Relaxed structures from a DFT study of O2 adsorbed on Ru(0001) precovered with 2.0 CH2CHCHCH2 per nm²

They can include metastable forms and reference structures, such as a clean host or a free molecule. Learned potentials proposed many of the starting structures, and made any amorphous part.

A slab (C8H12O2Ru64), relaxed in rev-vdW-DF2 with the first 32 atoms held:
86
Lattice="10.8425 0 0 -5.4212 9.3898 0 0 0 22.5" pbc="T T F"
Ru 0 1.565 6
Ru 2.711 1.565 6
Ru 5.421 1.565 6
Ru 8.132 1.565 6
Ru -1.355 3.912 6
Ru 1.355 3.912 6
Ru 4.066 3.912 6
Ru 6.777 3.912 6
Ru -2.711 6.26 6
Ru 0 6.26 6
Ru 2.711 6.26 6
Ru 5.421 6.26 6
Ru -4.066 8.607 6
Ru -1.355 8.607 6
Ru 1.355 8.607 6
Ru 4.066 8.607 6
Ru 1.355 0.783 8.138
Ru 4.066 0.783 8.138
Ru 6.777 0.783 8.138
Ru 9.487 0.783 8.138
Ru 0 3.13 8.138
Ru 2.711 3.13 8.138
Ru 5.421 3.13 8.138
Ru 8.132 3.13 8.138
Ru -1.355 5.477 8.138
Ru 1.355 5.477 8.138
Ru 4.066 5.477 8.138
Ru 6.777 5.477 8.138
Ru -2.711 7.825 8.138
Ru 0 7.825 8.138
Ru 2.711 7.825 8.138
Ru 5.421 7.825 8.138
Ru -2.704 6.257 10.25
Ru 0.015 1.561 10.263
Ru 2.714 1.565 10.271
Ru 5.436 1.561 10.251
Ru 8.151 1.565 10.262
Ru -1.367 3.905 10.274
Ru 1.369 3.898 10.254
Ru 4.06 3.914 10.291
Ru 6.777 3.905 10.265
Ru 0.003 6.281 10.266
Ru 2.72 6.26 10.264
Ru 5.429 6.255 10.276
Ru -4.06 8.602 10.273
Ru -1.322 8.58 10.266
Ru 1.348 8.591 10.265
Ru 4.083 8.6 10.264
Ru 9.506 0.745 12.33
Ru 4.082 0.763 12.309
Ru -0.007 3.205 12.333
Ru 5.422 3.155 12.313
Ru 4.082 5.498 12.321
Ru 6.767 5.499 12.305
Ru -2.72 7.806 12.339
Ru 2.754 7.813 12.327
Ru 5.422 7.77 12.322
Ru 1.364 0.759 12.383
Ru 6.791 0.778 12.362
Ru 2.764 3.126 12.4
Ru 8.106 3.136 12.399
Ru -1.317 5.436 12.361
Ru 1.318 5.428 12.351
Ru 0.013 7.829 12.543
O -0.005 4.73 13.746
C 2.72 0.043 14.125
C 8.118 0.163 14.152
H 3.743 0.473 14.338
O -0.043 7.753 14.279
H 9.13 0.615 14.374
C 1.6 0.878 14.527
C 6.971 0.995 14.482
C 7.059 2.44 14.49
H -2.705 8.389 14.515
C 1.714 2.31 14.585
C 2.93 3.06 14.581
C 8.254 3.21 14.565
H 2.66 8.521 14.559
H 6.115 2.969 14.708
H 3.848 2.542 14.88
H 9.178 2.72 14.888
H 0.804 2.855 14.853
H 8.166 4.243 14.909
H 0.744 0.414 15.025
H 6.122 0.52 14.981
H 2.855 4.078 14.974

A slab (C8H12O2Ru64), relaxed in rev-vdW-DF2 with the first 32 atoms held:
86
Lattice="10.8425 0 0 -5.4212 9.3898 0 0 0 22.5" pbc="T T F"
Ru 0 1.565 6
Ru 2.711 1.565 6
Ru 5.421 1.565 6
Ru 8.132 1.565 6
Ru -1.355 3.912 6
Ru 1.355 3.912 6
Ru 4.066 3.912 6
Ru 6.777 3.912 6
Ru -2.711 6.26 6
Ru 0 6.26 6
Ru 2.711 6.26 6
Ru 5.421 6.26 6
Ru -4.066 8.607 6
Ru -1.355 8.607 6
Ru 1.355 8.607 6
Ru 4.066 8.607 6
Ru 1.355 0.783 8.138
Ru 4.066 0.783 8.138
Ru 6.777 0.783 8.138
Ru 9.487 0.783 8.138
Ru 0 3.13 8.138
Ru 2.711 3.13 8.138
Ru 5.421 3.13 8.138
Ru 8.132 3.13 8.138
Ru -1.355 5.477 8.138
Ru 1.355 5.477 8.138
Ru 4.066 5.477 8.138
Ru 6.777 5.477 8.138
Ru -2.711 7.825 8.138
Ru 0 7.825 8.138
Ru 2.711 7.825 8.138
Ru 5.421 7.825 8.138
Ru -2.705 6.255 10.248
Ru 0.018 1.554 10.268
Ru 2.713 1.551 10.271
Ru 5.43 1.561 10.27
Ru 8.147 1.567 10.259
Ru -1.362 3.901 10.274
Ru 1.368 3.903 10.261
Ru 4.07 3.916 10.283
Ru 6.777 3.905 10.265
Ru -0.006 6.279 10.271
Ru 2.717 6.262 10.264
Ru 5.42 6.25 10.271
Ru -4.068 8.608 10.253
Ru -1.33 8.592 10.256
Ru 1.345 8.584 10.275
Ru 4.074 8.596 10.266
Ru 4.073 0.805 12.321
Ru 9.5 0.754 12.317
Ru 2.77 3.13 12.316
Ru 0.016 3.182 12.339
Ru 5.397 3.15 12.325
Ru 4.027 5.462 12.324
Ru 6.755 5.482 12.322
Ru -2.711 7.796 12.35
Ru 2.757 7.81 12.325
Ru 5.409 7.77 12.345
Ru 1.345 0.814 12.383
Ru 6.794 0.78 12.363
Ru 8.107 3.136 12.387
Ru -1.304 5.417 12.363
Ru 1.339 5.397 12.378
Ru -0.002 7.834 12.532
O 0.004 4.686 13.746
C 8.104 0.158 14.158
C -4.069 7.183 14.155
O 0.111 7.706 14.264
C 2.524 0.026 14.421
H 9.109 0.617 14.379
H 5.774 7.668 14.379
C 6.956 0.988 14.486
C 7.043 2.43 14.495
C -2.885 7.972 14.465
H 3.51 0.496 14.605
C 1.373 0.873 14.55
C 8.242 3.198 14.555
H 6.759 6.161 14.582
H 2.645 8.516 14.56
H 6.095 2.954 14.71
H 1.559 1.892 14.905
H 9.171 2.714 14.868
H 8.157 4.228 14.912
H -2.024 7.49 14.936
H 0.466 0.427 14.972
H 6.1 0.514 14.972

A slab (C8H12O2Ru64), relaxed in rev-vdW-DF2 with the first 32 atoms held:
86
Lattice="10.8425 0 0 -5.4212 9.3898 0 0 0 22.5" pbc="T T F"
Ru 0 1.565 6
Ru 2.711 1.565 6
Ru 5.421 1.565 6
Ru 8.132 1.565 6
Ru -1.355 3.912 6
Ru 1.355 3.912 6
Ru 4.066 3.912 6
Ru 6.777 3.912 6
Ru -2.711 6.26 6
Ru 0 6.26 6
Ru 2.711 6.26 6
Ru 5.421 6.26 6
Ru -4.066 8.607 6
Ru -1.355 8.607 6
Ru 1.355 8.607 6
Ru 4.066 8.607 6
Ru 1.355 0.783 8.138
Ru 4.066 0.783 8.138
Ru 6.777 0.783 8.138
Ru 9.487 0.783 8.138
Ru 0 3.13 8.138
Ru 2.711 3.13 8.138
Ru 5.421 3.13 8.138
Ru 8.132 3.13 8.138
Ru -1.355 5.477 8.138
Ru 1.355 5.477 8.138
Ru 4.066 5.477 8.138
Ru 6.777 5.477 8.138
Ru -2.711 7.825 8.138
Ru 0 7.825 8.138
Ru 2.711 7.825 8.138
Ru 5.421 7.825 8.138
Ru 0.015 1.571 10.252
Ru 2.713 1.551 10.26
Ru 5.428 1.554 10.254
Ru 8.134 1.566 10.281
Ru -1.348 3.9 10.292
Ru 1.352 3.914 10.285
Ru 4.075 3.909 10.265
Ru 6.773 3.906 10.268
Ru -2.701 6.243 10.256
Ru -0.002 6.254 10.272
Ru 2.717 6.263 10.267
Ru 5.425 6.256 10.267
Ru -4.06 8.602 10.264
Ru -1.352 8.604 10.269
Ru 1.355 8.588 10.283
Ru 4.078 8.601 10.28
Ru 6.804 0.745 12.332
Ru 4.055 0.802 12.33
Ru 9.478 0.755 12.3
Ru 2.749 3.161 12.321
Ru -1.328 5.46 12.334
Ru 1.392 5.482 12.32
Ru 4.036 5.504 12.313
Ru 6.75 5.502 12.336
Ru 2.737 7.816 12.325
Ru 5.403 7.795 12.344
Ru 1.329 0.825 12.371
Ru 0.05 3.119 12.413
Ru 8.147 3.128 12.369
Ru 5.408 3.152 12.388
Ru -2.718 7.838 12.361
Ru 0.021 7.819 12.391
C 4.227 2.294 14.166
C -3.906 7.007 14.166
O 0.925 1.221 14.259
H 4.205 1.175 14.347
H 6.734 1.153 14.335
C 6.754 2.285 14.301
O 0.38 2.557 14.288
C -1.379 7.006 14.307
H -1.406 5.877 14.356
H 6.92 5.899 14.388
C 5.49 2.941 14.509
C 8.04 2.891 14.534
C -2.645 7.675 14.48
H 3.324 2.743 14.62
H 6.041 7.482 14.611
C -0.096 7.61 14.566
H 8.855 2.238 14.864
H 0.694 6.943 14.923
H 8.036 3.862 15.045
H -2.677 8.625 15.021
H 5.47 3.874 15.081
H -0.106 8.582 15.072

A slab (C8H12O2Ru64), relaxed in rev-vdW-DF2 with the first 32 atoms held:
86
Lattice="10.8425 0 0 -5.4212 9.3898 0 0 0 22.5" pbc="T T F"
Ru 0 1.565 6
Ru 2.711 1.565 6
Ru 5.421 1.565 6
Ru 8.132 1.565 6
Ru -1.355 3.912 6
Ru 1.355 3.912 6
Ru 4.066 3.912 6
Ru 6.777 3.912 6
Ru -2.711 6.26 6
Ru 0 6.26 6
Ru 2.711 6.26 6
Ru 5.421 6.26 6
Ru -4.066 8.607 6
Ru -1.355 8.607 6
Ru 1.355 8.607 6
Ru 4.066 8.607 6
Ru 1.355 0.783 8.138
Ru 4.066 0.783 8.138
Ru 6.777 0.783 8.138
Ru 9.487 0.783 8.138
Ru 0 3.13 8.138
Ru 2.711 3.13 8.138
Ru 5.421 3.13 8.138
Ru 8.132 3.13 8.138
Ru -1.355 5.477 8.138
Ru 1.355 5.477 8.138
Ru 4.066 5.477 8.138
Ru 6.777 5.477 8.138
Ru -2.711 7.825 8.138
Ru 0 7.825 8.138
Ru 2.711 7.825 8.138
Ru 5.421 7.825 8.138
Ru 5.447 1.566 10.225
Ru 4.062 8.611 10.239
Ru 2.702 1.545 10.257
Ru 0 1.556 10.261
Ru 8.142 1.558 10.284
Ru -1.36 3.902 10.26
Ru 1.364 3.906 10.267
Ru 4.063 3.908 10.275
Ru 6.801 3.929 10.286
Ru -2.715 6.252 10.26
Ru 0.006 6.254 10.279
Ru 2.715 6.26 10.274
Ru 5.422 6.26 10.264
Ru -4.069 8.602 10.257
Ru -1.347 8.606 10.259
Ru 1.363 8.602 10.274
Ru 1.339 0.797 12.321
Ru 6.769 0.784 12.322
Ru 9.484 0.811 12.334
Ru 5.441 3.105 12.314
Ru 8.115 3.088 12.327
Ru 4.04 5.448 12.325
Ru -2.644 7.79 12.32
Ru 2.692 7.829 12.342
Ru 4.07 0.792 12.364
Ru 2.698 3.127 12.41
Ru -0.04 3.197 12.355
Ru 1.341 5.43 12.369
Ru 6.751 5.434 12.391
Ru -0.037 7.815 12.362
Ru 5.43 7.851 12.38
Ru -1.314 5.521 12.503
O 0.04 4.635 13.761
O -1.396 7.152 13.774
C 5.155 1.522 14.201
C 4.178 8.365 14.186
C 5.489 6.205 14.341
C 2.662 1.83 14.432
H 5.286 2.619 14.394
H 4.512 5.657 14.407
H 3.214 7.804 14.376
C 3.839 0.974 14.467
C 5.401 7.64 14.496
H 6.017 0.961 14.604
H 1.695 1.315 14.609
C 2.678 3.249 14.591
C 6.686 5.446 14.572
H 4.112 9.383 14.61
H 1.75 3.732 14.906
H -1.665 9.374 14.924
H 3.585 3.695 15.009
H 6.572 4.437 14.975
H -3.288 5.988 14.96
H -4.634 8.149 15.031
